Relaxed structures from a DFT study of these cases:
- a single Ir adatom on Cu(100)
- a 2-atom Ir cluster on Cu(100)
- a 3-atom Ir cluster on Cu(100)
- a 4-atom Ir cluster on Cu(100)
- a 5-atom Ir cluster on Cu(100)
- a 6-atom Ir cluster on Cu(100)

They can include metastable forms and reference structures, such as a clean host or a free molecule. Learned potentials proposed many of the starting structures, and made any amorphous part.

A slab (Cu80Ir, net moment 0.6 μB), relaxed in r2SCAN+rVV10 with the first 32 atoms held:
81
Lattice="10.0709 0 0 0 10.0709 0 0 0 25.6" pbc="T T F"
Cu 0 0 2
Cu 2.518 0 2
Cu 5.035 0 2
Cu 7.553 0 2
Cu 0 2.518 2
Cu 2.518 2.518 2
Cu 5.035 2.518 2
Cu 7.553 2.518 2
Cu 0 5.035 2
Cu 2.518 5.035 2
Cu 5.035 5.035 2
Cu 7.553 5.035 2
Cu 0 7.553 2
Cu 2.518 7.553 2
Cu 5.035 7.553 2
Cu 7.553 7.553 2
Cu 1.259 1.259 3.78
Cu 3.777 1.259 3.78
Cu 6.294 1.259 3.78
Cu 8.812 1.259 3.78
Cu 1.259 3.777 3.78
Cu 3.777 3.777 3.78
Cu 6.294 3.777 3.78
Cu 8.812 3.777 3.78
Cu 1.259 6.294 3.78
Cu 3.777 6.294 3.78
Cu 6.294 6.294 3.78
Cu 8.812 6.294 3.78
Cu 1.259 8.812 3.78
Cu 3.777 8.812 3.78
Cu 6.294 8.812 3.78
Cu 8.812 8.812 3.78
Cu -0.001 -0.001 5.563
Cu 2.518 -0.001 5.563
Cu -0.001 2.518 5.563
Cu 2.518 2.518 5.563
Cu 5.036 2.52 5.563
Cu 7.553 2.52 5.563
Cu 2.52 5.036 5.563
Cu 5.04 5.04 5.578
Cu 7.549 5.04 5.578
Cu 10.069 5.036 5.563
Cu 5.04 7.549 5.578
Cu 7.549 7.549 5.577
Cu 2.52 7.553 5.563
Cu 10.069 7.553 5.563
Cu 5.036 10.069 5.563
Cu 7.553 10.069 5.563
Cu 3.771 1.259 7.344
Cu 6.294 1.259 7.343
Cu 8.818 1.259 7.344
Cu 1.259 3.771 7.344
Cu 1.259 6.294 7.343
Cu 1.259 8.818 7.344
Cu 1.259 1.259 7.356
Cu 3.779 3.779 7.353
Cu 6.294 3.786 7.363
Cu 8.81 3.779 7.353
Cu 3.786 6.294 7.363
Cu 6.294 6.294 7.407
Cu 8.803 6.294 7.363
Cu 3.779 8.81 7.353
Cu 6.294 8.803 7.363
Cu 8.81 8.81 7.353
Cu 5.031 0.022 9.078
Cu 7.557 0.022 9.078
Cu 2.521 2.521 9.082
Cu 5.031 2.496 9.078
Cu 7.557 2.496 9.078
Cu 10.068 2.521 9.082
Cu 0.022 5.031 9.078
Cu 2.496 5.032 9.078
Cu 0.022 7.557 9.078
Cu 2.496 7.557 9.078
Cu 2.521 10.068 9.082
Cu 10.068 10.068 9.082
Cu 4.967 4.967 9.151
Cu 7.622 4.967 9.151
Cu 4.967 7.622 9.151
Cu 7.622 7.622 9.151
Ir 6.294 6.294 10.634

A slab (Cu80Ir), relaxed in RPBE with the first 32 atoms held:
81
Lattice="10.3891 0 0 0 10.3891 0 0 0 26.409" pbc="T T F"
Cu 0 0 2.063
Cu 2.598 0 2.063
Cu 5.194 0 2.063
Cu 7.792 0 2.063
Cu 0 2.598 2.063
Cu 2.598 2.598 2.063
Cu 5.194 2.598 2.063
Cu 7.792 2.598 2.063
Cu 0 5.194 2.063
Cu 2.598 5.194 2.063
Cu 5.194 5.194 2.063
Cu 7.792 5.194 2.063
Cu 0 7.792 2.063
Cu 2.598 7.792 2.063
Cu 5.194 7.792 2.063
Cu 7.792 7.792 2.063
Cu 1.299 1.299 3.9
Cu 3.896 1.299 3.9
Cu 6.493 1.299 3.9
Cu 9.091 1.299 3.9
Cu 1.299 3.896 3.9
Cu 3.896 3.896 3.9
Cu 6.493 3.896 3.9
Cu 9.091 3.896 3.9
Cu 1.299 6.493 3.9
Cu 3.896 6.493 3.9
Cu 6.493 6.493 3.9
Cu 9.091 6.493 3.9
Cu 1.299 9.091 3.9
Cu 3.896 9.091 3.9
Cu 6.493 9.091 3.9
Cu 9.091 9.091 3.9
Cu -0.001 -0.001 5.735
Cu 2.598 -0.001 5.735
Cu -0.001 2.598 5.735
Cu 2.598 2.598 5.735
Cu 5.195 2.6 5.736
Cu 7.791 2.6 5.736
Cu 2.6 5.195 5.736
Cu 10.387 5.195 5.736
Cu 2.6 7.791 5.736
Cu 10.387 7.791 5.736
Cu 5.195 10.387 5.736
Cu 7.791 10.387 5.736
Cu 5.199 5.199 5.751
Cu 7.787 5.199 5.751
Cu 5.199 7.787 5.751
Cu 7.787 7.787 5.751
Cu 1.299 1.299 7.582
Cu 3.89 1.299 7.57
Cu 6.493 1.299 7.569
Cu 9.097 1.299 7.57
Cu 1.299 3.89 7.57
Cu 3.9 3.9 7.581
Cu 6.493 3.906 7.59
Cu 9.087 3.9 7.581
Cu 1.299 6.493 7.569
Cu 3.906 6.493 7.59
Cu 6.493 6.493 7.636
Cu 9.08 6.493 7.59
Cu 1.299 9.097 7.57
Cu 3.9 9.087 7.581
Cu 6.493 9.08 7.59
Cu 9.087 9.087 7.581
Cu 5.19 0.022 9.35
Cu 7.796 0.022 9.35
Cu 5.19 2.575 9.35
Cu 7.796 2.575 9.35
Cu 0.022 5.19 9.35
Cu 2.575 5.19 9.35
Cu 0.022 7.796 9.35
Cu 2.575 7.796 9.35
Cu 2.601 2.601 9.355
Cu 10.386 2.601 9.355
Cu 5.125 5.125 9.432
Cu 7.862 5.125 9.432
Cu 5.125 7.861 9.432
Cu 7.861 7.861 9.432
Cu 2.601 10.386 9.354
Cu 10.386 10.386 9.354
Ir 6.493 6.493 10.92

A slab (Cu80Ir), relaxed in PBEsol with the first 32 atoms held:
81
Lattice="10.08 0 0 0 10.08 0 0 0 25.623" pbc="T T F"
Cu 0 0 2.002
Cu 2.52 0 2.002
Cu 5.04 0 2.002
Cu 7.56 0 2.002
Cu 0 2.52 2.002
Cu 2.52 2.52 2.002
Cu 5.04 2.52 2.002
Cu 7.56 2.52 2.002
Cu 0 5.04 2.002
Cu 2.52 5.04 2.002
Cu 5.04 5.04 2.002
Cu 7.56 5.04 2.002
Cu 0 7.56 2.002
Cu 2.52 7.56 2.002
Cu 5.04 7.56 2.002
Cu 7.56 7.56 2.002
Cu 1.26 1.26 3.783
Cu 3.78 1.26 3.783
Cu 6.3 1.26 3.783
Cu 8.82 1.26 3.783
Cu 1.26 3.78 3.783
Cu 3.78 3.78 3.783
Cu 6.3 3.78 3.783
Cu 8.82 3.78 3.783
Cu 1.26 6.3 3.783
Cu 3.78 6.3 3.783
Cu 6.3 6.3 3.783
Cu 8.82 6.3 3.783
Cu 1.26 8.82 3.783
Cu 3.78 8.82 3.783
Cu 6.3 8.82 3.783
Cu 8.82 8.82 3.783
Cu -0.001 -0.001 5.565
Cu 2.521 -0.001 5.565
Cu -0.001 2.521 5.565
Cu 2.521 2.521 5.565
Cu 5.041 2.523 5.566
Cu 7.559 2.523 5.566
Cu 2.523 5.041 5.566
Cu 5.045 5.045 5.58
Cu 7.556 5.045 5.58
Cu 10.078 5.041 5.566
Cu 2.523 7.559 5.566
Cu 5.045 7.556 5.58
Cu 7.556 7.556 5.58
Cu 10.078 7.559 5.566
Cu 5.041 10.078 5.566
Cu 7.559 10.078 5.566
Cu 3.774 1.26 7.346
Cu 6.3 1.26 7.345
Cu 8.826 1.26 7.346
Cu 1.26 3.775 7.346
Cu 1.26 6.3 7.345
Cu 1.26 8.826 7.346
Cu 1.26 1.26 7.358
Cu 3.782 3.782 7.355
Cu 6.3 3.789 7.365
Cu 8.818 3.782 7.355
Cu 3.789 6.3 7.365
Cu 6.3 6.3 7.411
Cu 8.81 6.3 7.365
Cu 3.782 8.818 7.355
Cu 6.3 8.811 7.365
Cu 8.818 8.818 7.355
Cu 5.036 0.022 9.077
Cu 7.564 0.022 9.077
Cu 2.523 2.523 9.081
Cu 5.036 2.498 9.077
Cu 7.564 2.498 9.077
Cu 10.077 2.523 9.081
Cu 0.022 5.036 9.077
Cu 2.498 5.036 9.077
Cu 0.022 7.564 9.077
Cu 2.499 7.564 9.077
Cu 2.523 10.077 9.081
Cu 10.077 10.077 9.081
Cu 4.971 4.971 9.151
Cu 7.629 4.971 9.151
Cu 4.971 7.629 9.151
Cu 7.629 7.629 9.151
Ir 6.3 6.3 10.625

A slab (Cu80Ir2, net moment 2.5 μB), relaxed in r2SCAN+rVV10 with the first 32 atoms held:
82
Lattice="10.0709 0 0 0 10.0709 0 0 0 25.6" pbc="T T F"
Cu 0 0 2
Cu 2.518 0 2
Cu 5.035 0 2
Cu 7.553 0 2
Cu 0 2.518 2
Cu 2.518 2.518 2
Cu 5.035 2.518 2
Cu 7.553 2.518 2
Cu 0 5.035 2
Cu 2.518 5.035 2
Cu 5.035 5.035 2
Cu 7.553 5.035 2
Cu 0 7.553 2
Cu 2.518 7.553 2
Cu 5.035 7.553 2
Cu 7.553 7.553 2
Cu 1.259 1.259 3.78
Cu 3.777 1.259 3.78
Cu 6.294 1.259 3.78
Cu 8.812 1.259 3.78
Cu 1.259 3.777 3.78
Cu 3.777 3.777 3.78
Cu 6.294 3.777 3.78
Cu 8.812 3.777 3.78
Cu 1.259 6.294 3.78
Cu 3.777 6.294 3.78
Cu 6.294 6.294 3.78
Cu 8.812 6.294 3.78
Cu 1.259 8.812 3.78
Cu 3.777 8.812 3.78
Cu 6.294 8.812 3.78
Cu 8.812 8.812 3.78
Cu -0.001 5.035 5.55
Cu 2.52 0.001 5.564
Cu 5.041 0.001 5.57
Cu 7.548 0.001 5.569
Cu 10.069 0.001 5.564
Cu 2.522 2.512 5.557
Cu 5.04 2.517 5.569
Cu 7.548 2.516 5.569
Cu 10.066 2.512 5.557
Cu 2.519 5.035 5.55
Cu 5.042 5.035 5.573
Cu 7.547 5.035 5.573
Cu 2.522 7.559 5.557
Cu 5.04 7.555 5.568
Cu 7.549 7.554 5.568
Cu 10.067 7.559 5.557
Cu 1.259 1.253 7.346
Cu 1.259 3.764 7.318
Cu 3.778 3.772 7.338
Cu 8.81 3.772 7.337
Cu 1.259 6.306 7.318
Cu 3.778 6.299 7.336
Cu 8.811 6.298 7.336
Cu 1.259 8.818 7.346
Cu 3.783 1.263 7.355
Cu 6.294 1.273 7.372
Cu 8.806 1.262 7.355
Cu 6.294 3.784 7.373
Cu 6.295 6.288 7.372
Cu 3.782 8.81 7.353
Cu 6.294 8.799 7.369
Cu 8.808 8.809 7.352
Cu 0.056 5.035 9.046
Cu 2.462 5.035 9.046
Cu 2.521 0 9.075
Cu 5.031 -0.001 9.09
Cu 10.067 0 9.074
Cu 0.014 2.521 9.068
Cu 2.503 2.521 9.068
Cu 4.869 5.037 9.122
Cu 7.72 5.036 9.121
Cu 0.015 7.55 9.067
Cu 2.504 7.549 9.067
Cu 4.989 7.595 9.149
Cu 7.601 7.594 9.149
Cu 7.558 10.068 9.089
Cu 4.992 2.48 9.152
Cu 7.596 2.479 9.152
Ir 6.294 3.839 10.741
Ir 6.295 6.241 10.737

A slab (Cu80Ir2, net moment 2.8 μB), relaxed in r2SCAN+rVV10 with the first 32 atoms held:
82
Lattice="10.0709 0 0 0 10.0709 0 0 0 25.6" pbc="T T F"
Cu 0 0 2
Cu 2.518 0 2
Cu 5.035 0 2
Cu 7.553 0 2
Cu 0 2.518 2
Cu 2.518 2.518 2
Cu 5.035 2.518 2
Cu 7.553 2.518 2
Cu 0 5.035 2
Cu 2.518 5.035 2
Cu 5.035 5.035 2
Cu 7.553 5.035 2
Cu 0 7.553 2
Cu 2.518 7.553 2
Cu 5.035 7.553 2
Cu 7.553 7.553 2
Cu 1.259 1.259 3.78
Cu 3.777 1.259 3.78
Cu 6.294 1.259 3.78
Cu 8.812 1.259 3.78
Cu 1.259 3.777 3.78
Cu 3.777 3.777 3.78
Cu 6.294 3.777 3.78
Cu 8.812 3.777 3.78
Cu 1.259 6.294 3.78
Cu 3.777 6.294 3.78
Cu 6.294 6.294 3.78
Cu 8.812 6.294 3.78
Cu 1.259 8.812 3.78
Cu 3.777 8.812 3.78
Cu 6.294 8.812 3.78
Cu 8.812 8.812 3.78
Cu 0.002 0.002 5.56
Cu 2.515 0.003 5.56
Cu 0.003 2.515 5.56
Cu 2.515 2.515 5.56
Cu 5.037 2.523 5.564
Cu 7.551 2.523 5.564
Cu 2.523 5.037 5.564
Cu 5.043 5.043 5.58
Cu 7.546 5.043 5.579
Cu 10.066 5.037 5.564
Cu 5.043 7.546 5.579
Cu 7.546 7.546 5.579
Cu 2.523 7.551 5.564
Cu 10.066 7.551 5.564
Cu 5.037 10.066 5.564
Cu 7.551 10.066 5.564
Cu 3.775 1.259 7.345
Cu 6.294 1.259 7.345
Cu 8.814 1.259 7.344
Cu 1.259 3.775 7.345
Cu 3.772 3.772 7.346
Cu 8.817 3.772 7.346
Cu 1.259 6.295 7.345
Cu 1.259 8.814 7.344
Cu 3.772 8.817 7.346
Cu 8.817 8.817 7.346
Cu 1.259 1.259 7.358
Cu 6.294 3.785 7.367
Cu 3.785 6.294 7.367
Cu 6.294 6.294 7.442
Cu 8.804 6.294 7.367
Cu 6.294 8.804 7.367
Cu 5.032 0.026 9.082
Cu 7.557 0.026 9.082
Cu 2.521 2.521 9.082
Cu 5.032 2.492 9.082
Cu 7.557 2.492 9.082
Cu 10.068 2.521 9.082
Cu 0.026 5.032 9.082
Cu 2.492 5.032 9.082
Cu 4.95 4.95 9.145
Cu 7.639 4.95 9.144
Cu 0.026 7.557 9.082
Cu 2.492 7.557 9.082
Cu 4.95 7.639 9.144
Cu 7.639 7.639 9.144
Cu 2.521 10.068 9.082
Cu 10.068 10.068 9.082
Ir 6.295 6.294 10.617
Ir 6.299 6.292 12.886

A slab (Cu80Ir2, net moment 1.5 μB), relaxed in RPBE with the first 32 atoms held:
82
Lattice="10.3891 0 0 0 10.3891 0 0 0 26.409" pbc="T T F"
Cu 0 0 2.063
Cu 2.598 0 2.063
Cu 5.194 0 2.063
Cu 7.792 0 2.063
Cu 0 2.598 2.063
Cu 2.598 2.598 2.063
Cu 5.194 2.598 2.063
Cu 7.792 2.598 2.063
Cu 0 5.194 2.063
Cu 2.598 5.194 2.063
Cu 5.194 5.194 2.063
Cu 7.792 5.194 2.063
Cu 0 7.792 2.063
Cu 2.598 7.792 2.063
Cu 5.194 7.792 2.063
Cu 7.792 7.792 2.063
Cu 1.299 1.299 3.9
Cu 3.896 1.299 3.9
Cu 6.493 1.299 3.9
Cu 9.091 1.299 3.9
Cu 1.299 3.896 3.9
Cu 3.896 3.896 3.9
Cu 6.493 3.896 3.9
Cu 9.091 3.896 3.9
Cu 1.299 6.493 3.9
Cu 3.896 6.493 3.9
Cu 6.493 6.493 3.9
Cu 9.091 6.493 3.9
Cu 1.299 9.091 3.9
Cu 3.896 9.091 3.9
Cu 6.493 9.091 3.9
Cu 9.091 9.091 3.9
Cu 2.602 -0.001 5.738
Cu 10.384 -0.001 5.738
Cu 2.603 2.59 5.729
Cu 5.2 2.593 5.744
Cu 7.787 2.594 5.744
Cu 10.384 2.59 5.729
Cu -0.001 5.196 5.722
Cu 2.599 5.196 5.722
Cu 5.201 5.196 5.749
Cu 7.786 5.196 5.749
Cu 2.604 7.8 5.731
Cu 5.2 7.796 5.746
Cu 7.786 7.796 5.746
Cu 10.383 7.8 5.731
Cu 5.202 10.388 5.746
Cu 7.784 10.388 5.746
Cu 1.299 3.882 7.537
Cu 1.299 6.51 7.539
Cu 1.299 1.292 7.572
Cu 3.904 1.3 7.583
Cu 6.493 1.312 7.605
Cu 9.083 1.3 7.583
Cu 3.899 3.89 7.561
Cu 6.494 3.9 7.602
Cu 9.088 3.89 7.56
Cu 3.901 6.501 7.566
Cu 6.493 6.488 7.605
Cu 9.086 6.501 7.565
Cu 1.298 9.098 7.574
Cu 3.908 9.087 7.59
Cu 6.493 9.074 7.615
Cu 9.078 9.087 7.59
Cu 0.017 2.601 9.34
Cu 2.582 2.601 9.34
Cu 0.06 5.196 9.309
Cu 2.538 5.196 9.309
Cu 0.014 7.79 9.343
Cu 2.583 7.79 9.343
Cu 2.6 0.002 9.353
Cu 5.19 0.005 9.377
Cu 7.796 0.007 9.377
Cu 10.385 0.002 9.354
Cu 5.142 2.561 9.441
Cu 7.846 2.562 9.44
Cu 5.009 5.189 9.397
Cu 7.978 5.19 9.397
Cu 5.15 7.821 9.453
Cu 7.836 7.823 9.454
Ir 6.494 3.96 11.009
Ir 6.493 6.402 11.018

A slab (Cu80Ir2, net moment 1 μB), relaxed in PBEsol with the first 32 atoms held:
82
Lattice="10.08 0 0 0 10.08 0 0 0 25.623" pbc="T T F"
Cu 0 0 2.002
Cu 2.52 0 2.002
Cu 5.04 0 2.002
Cu 7.56 0 2.002
Cu 0 2.52 2.002
Cu 2.52 2.52 2.002
Cu 5.04 2.52 2.002
Cu 7.56 2.52 2.002
Cu 0 5.04 2.002
Cu 2.52 5.04 2.002
Cu 5.04 5.04 2.002
Cu 7.56 5.04 2.002
Cu 0 7.56 2.002
Cu 2.52 7.56 2.002
Cu 5.04 7.56 2.002
Cu 7.56 7.56 2.002
Cu 1.26 1.26 3.783
Cu 3.78 1.26 3.783
Cu 6.3 1.26 3.783
Cu 8.82 1.26 3.783
Cu 1.26 3.78 3.783
Cu 3.78 3.78 3.783
Cu 6.3 3.78 3.783
Cu 8.82 3.78 3.783
Cu 1.26 6.3 3.783
Cu 3.78 6.3 3.783
Cu 6.3 6.3 3.783
Cu 8.82 6.3 3.783
Cu 1.26 8.82 3.783
Cu 3.78 8.82 3.783
Cu 6.3 8.82 3.783
Cu 8.82 8.82 3.783
Cu 2.523 -0.001 5.567
Cu 5.047 -0.001 5.575
Cu 7.553 -0.001 5.575
Cu 10.077 0 5.567
Cu 2.525 2.513 5.559
Cu 5.046 2.518 5.574
Cu 7.554 2.518 5.574
Cu 10.076 2.513 5.559
Cu 2.522 5.041 5.553
Cu 5.048 5.04 5.581
Cu 7.553 5.04 5.581
Cu 10.078 5.041 5.553
Cu 2.525 7.567 5.56
Cu 5.046 7.562 5.575
Cu 7.554 7.562 5.574
Cu 10.075 7.567 5.56
Cu 1.26 3.768 7.319
Cu 3.779 3.772 7.337
Cu 8.821 3.772 7.337
Cu 1.26 6.315 7.319
Cu 3.78 6.309 7.339
Cu 8.82 6.309 7.339
Cu 1.26 1.255 7.35
Cu 3.784 1.259 7.355
Cu 6.3 1.272 7.38
Cu 8.816 1.259 7.355
Cu 6.3 3.782 7.389
Cu 6.3 6.296 7.389
Cu 1.26 8.827 7.351
Cu 3.785 8.82 7.358
Cu 6.3 8.806 7.383
Cu 8.814 8.82 7.358
Cu 0.058 5.042 9.045
Cu 2.463 5.042 9.046
Cu 2.523 0.002 9.082
Cu 5.034 0 9.101
Cu 7.565 0 9.101
Cu 10.076 0.002 9.082
Cu 0.016 2.525 9.072
Cu 2.505 2.525 9.072
Cu 4.861 5.038 9.112
Cu 7.739 5.038 9.112
Cu 0.015 7.558 9.073
Cu 2.505 7.558 9.073
Cu 4.982 2.476 9.158
Cu 7.619 2.477 9.158
Cu 4.987 7.6 9.16
Cu 7.613 7.601 9.16
Ir 6.3 3.833 10.694
Ir 6.3 6.243 10.698

A slab (Cu80Ir2, net moment 2.4 μB), relaxed in RPBE with the first 32 atoms held:
82
Lattice="10.3891 0 0 0 10.3891 0 0 0 26.409" pbc="T T F"
Cu 0 0 2.063
Cu 2.598 0 2.063
Cu 5.194 0 2.063
Cu 7.792 0 2.063
Cu 0 2.598 2.063
Cu 2.598 2.598 2.063
Cu 5.194 2.598 2.063
Cu 7.792 2.598 2.063
Cu 0 5.194 2.063
Cu 2.598 5.194 2.063
Cu 5.194 5.194 2.063
Cu 7.792 5.194 2.063
Cu 0 7.792 2.063
Cu 2.598 7.792 2.063
Cu 5.194 7.792 2.063
Cu 7.792 7.792 2.063
Cu 1.299 1.299 3.9
Cu 3.896 1.299 3.9
Cu 6.493 1.299 3.9
Cu 9.091 1.299 3.9
Cu 1.299 3.896 3.9
Cu 3.896 3.896 3.9
Cu 6.493 3.896 3.9
Cu 9.091 3.896 3.9
Cu 1.299 6.493 3.9
Cu 3.896 6.493 3.9
Cu 6.493 6.493 3.9
Cu 9.091 6.493 3.9
Cu 1.299 9.091 3.9
Cu 3.896 9.091 3.9
Cu 6.493 9.091 3.9
Cu 9.091 9.091 3.9
Cu 0.002 0.002 5.732
Cu 2.595 0.002 5.732
Cu 0.002 2.595 5.732
Cu 2.595 2.595 5.732
Cu 5.197 2.603 5.736
Cu 7.79 2.603 5.736
Cu 2.603 5.197 5.736
Cu 10.384 5.197 5.736
Cu 2.603 7.79 5.736
Cu 10.384 7.79 5.736
Cu 5.197 10.384 5.736
Cu 7.79 10.384 5.736
Cu 5.202 5.202 5.752
Cu 7.785 5.202 5.751
Cu 5.202 7.785 5.751
Cu 7.785 7.785 5.751
Cu 1.299 1.299 7.582
Cu 3.894 1.299 7.568
Cu 6.493 1.299 7.57
Cu 9.093 1.299 7.568
Cu 1.299 3.894 7.568
Cu 3.894 3.894 7.574
Cu 6.493 3.906 7.593
Cu 9.093 3.894 7.574
Cu 1.299 6.493 7.57
Cu 3.906 6.493 7.593
Cu 9.08 6.493 7.593
Cu 1.299 9.093 7.568
Cu 3.894 9.093 7.574
Cu 6.493 9.08 7.593
Cu 9.093 9.093 7.574
Cu 6.493 6.493 7.668
Cu 5.19 0.025 9.351
Cu 7.796 0.025 9.351
Cu 2.6 2.6 9.352
Cu 5.19 2.572 9.351
Cu 7.796 2.572 9.351
Cu 10.386 2.6 9.351
Cu 5.115 5.115 9.428
Cu 7.871 5.115 9.428
Cu 0.025 5.19 9.351
Cu 2.572 5.19 9.351
Cu 0.025 7.796 9.351
Cu 2.572 7.796 9.351
Cu 5.115 7.871 9.428
Cu 7.871 7.871 9.428
Cu 2.6 10.386 9.351
Cu 10.386 10.386 9.351
Ir 6.494 6.493 10.935
Ir 6.495 6.495 13.215

A slab (Cu80Ir2, net moment 1.6 μB), relaxed in PBEsol with the first 32 atoms held:
82
Lattice="10.08 0 0 0 10.08 0 0 0 25.623" pbc="T T F"
Cu 0 0 2.002
Cu 2.52 0 2.002
Cu 5.04 0 2.002
Cu 7.56 0 2.002
Cu 0 2.52 2.002
Cu 2.52 2.52 2.002
Cu 5.04 2.52 2.002
Cu 7.56 2.52 2.002
Cu 0 5.04 2.002
Cu 2.52 5.04 2.002
Cu 5.04 5.04 2.002
Cu 7.56 5.04 2.002
Cu 0 7.56 2.002
Cu 2.52 7.56 2.002
Cu 5.04 7.56 2.002
Cu 7.56 7.56 2.002
Cu 1.26 1.26 3.783
Cu 3.78 1.26 3.783
Cu 6.3 1.26 3.783
Cu 8.82 1.26 3.783
Cu 1.26 3.78 3.783
Cu 3.78 3.78 3.783
Cu 6.3 3.78 3.783
Cu 8.82 3.78 3.783
Cu 1.26 6.3 3.783
Cu 3.78 6.3 3.783
Cu 6.3 6.3 3.783
Cu 8.82 6.3 3.783
Cu 1.26 8.82 3.783
Cu 3.78 8.82 3.783
Cu 6.3 8.82 3.783
Cu 8.82 8.82 3.783
Cu 0.003 0.003 5.562
Cu 2.518 0.003 5.562
Cu 0.003 2.518 5.562
Cu 2.518 2.518 5.562
Cu 5.042 2.525 5.566
Cu 7.558 2.525 5.566
Cu 2.525 5.042 5.566
Cu 5.047 5.047 5.581
Cu 7.553 5.047 5.58
Cu 10.075 5.042 5.566
Cu 2.525 7.558 5.566
Cu 5.047 7.553 5.58
Cu 7.553 7.553 5.58
Cu 10.075 7.558 5.566
Cu 5.042 10.075 5.566
Cu 7.558 10.075 5.566
Cu 3.779 1.26 7.346
Cu 6.3 1.26 7.345
Cu 8.821 1.26 7.345
Cu 1.26 3.779 7.346
Cu 3.776 3.775 7.347
Cu 8.825 3.775 7.346
Cu 1.26 6.3 7.345
Cu 1.26 8.821 7.345
Cu 3.775 8.825 7.346
Cu 8.825 8.825 7.346
Cu 1.26 1.26 7.357
Cu 6.3 3.79 7.368
Cu 3.79 6.3 7.368
Cu 6.3 6.3 7.437
Cu 8.81 6.3 7.368
Cu 6.3 8.81 7.368
Cu 5.037 0.024 9.079
Cu 7.564 0.024 9.079
Cu 2.523 2.523 9.078
Cu 5.037 2.496 9.079
Cu 7.564 2.496 9.079
Cu 10.077 2.523 9.077
Cu 0.024 5.037 9.079
Cu 2.496 5.037 9.079
Cu 4.959 4.96 9.146
Cu 7.641 4.959 9.146
Cu 0.024 7.564 9.078
Cu 2.496 7.564 9.079
Cu 4.96 7.641 9.146
Cu 7.641 7.641 9.146
Cu 2.523 10.077 9.077
Cu 10.077 10.077 9.077
Ir 6.3 6.3 10.625
Ir 6.301 6.303 12.846

A slab (Cu80Ir3, net moment 2.4 μB), relaxed in r2SCAN+rVV10 with the first 32 atoms held:
83
Lattice="10.0709 0 0 0 10.0709 0 0 0 25.6" pbc="T T F"
Cu 0 0 2
Cu 2.518 0 2
Cu 5.035 0 2
Cu 7.553 0 2
Cu 0 2.518 2
Cu 2.518 2.518 2
Cu 5.035 2.518 2
Cu 7.553 2.518 2
Cu 0 5.035 2
Cu 2.518 5.035 2
Cu 5.035 5.035 2
Cu 7.553 5.035 2
Cu 0 7.553 2
Cu 2.518 7.553 2
Cu 5.035 7.553 2
Cu 7.553 7.553 2
Cu 1.259 1.259 3.78
Cu 3.777 1.259 3.78
Cu 6.294 1.259 3.78
Cu 8.812 1.259 3.78
Cu 1.259 3.777 3.78
Cu 3.777 3.777 3.78
Cu 6.294 3.777 3.78
Cu 8.812 3.777 3.78
Cu 1.259 6.294 3.78
Cu 3.777 6.294 3.78
Cu 6.294 6.294 3.78
Cu 8.812 6.294 3.78
Cu 1.259 8.812 3.78
Cu 3.777 8.812 3.78
Cu 6.294 8.812 3.78
Cu 8.812 8.812 3.78
Cu 5.03 2.514 5.548
Cu 7.559 2.514 5.548
Cu 5.03 5.04 5.548
Cu 7.559 5.04 5.548
Cu 0.01 2.512 5.561
Cu 2.508 2.512 5.561
Cu 0.01 5.042 5.561
Cu 2.508 5.041 5.561
Cu 0.007 7.562 5.575
Cu 2.51 7.562 5.575
Cu 5.034 7.563 5.577
Cu 7.555 7.563 5.577
Cu 0.007 10.062 5.575
Cu 2.51 10.062 5.575
Cu 5.034 10.061 5.577
Cu 7.555 10.061 5.577
Cu 3.761 1.261 7.333
Cu 6.294 1.262 7.329
Cu 8.828 1.262 7.333
Cu 3.761 3.777 7.323
Cu 6.295 3.777 7.297
Cu 8.828 3.777 7.323
Cu 3.761 6.292 7.333
Cu 6.294 6.292 7.329
Cu 8.828 6.292 7.333
Cu 1.259 1.236 7.38
Cu 1.259 3.777 7.352
Cu 1.259 6.317 7.38
Cu 1.259 8.812 7.416
Cu 3.774 8.812 7.373
Cu 6.294 8.812 7.408
Cu 8.815 8.812 7.373
Cu 5.041 2.573 9.046
Cu 7.548 2.573 9.046
Cu 5.041 4.98 9.046
Cu 7.548 4.98 9.046
Cu 5.002 0.17 9.116
Cu 7.587 0.17 9.116
Cu 2.521 2.524 9.079
Cu 10.068 2.525 9.079
Cu 2.521 5.029 9.079
Cu 10.068 5.029 9.079
Cu 5.002 7.383 9.116
Cu 7.587 7.383 9.116
Cu 0.017 0.03 9.192
Cu 2.501 0.029 9.192
Cu 0.017 7.524 9.192
Cu 2.501 7.524 9.192
Ir 6.294 8.812 10.637
Ir 3.886 8.812 10.817
Ir 8.703 8.812 10.817
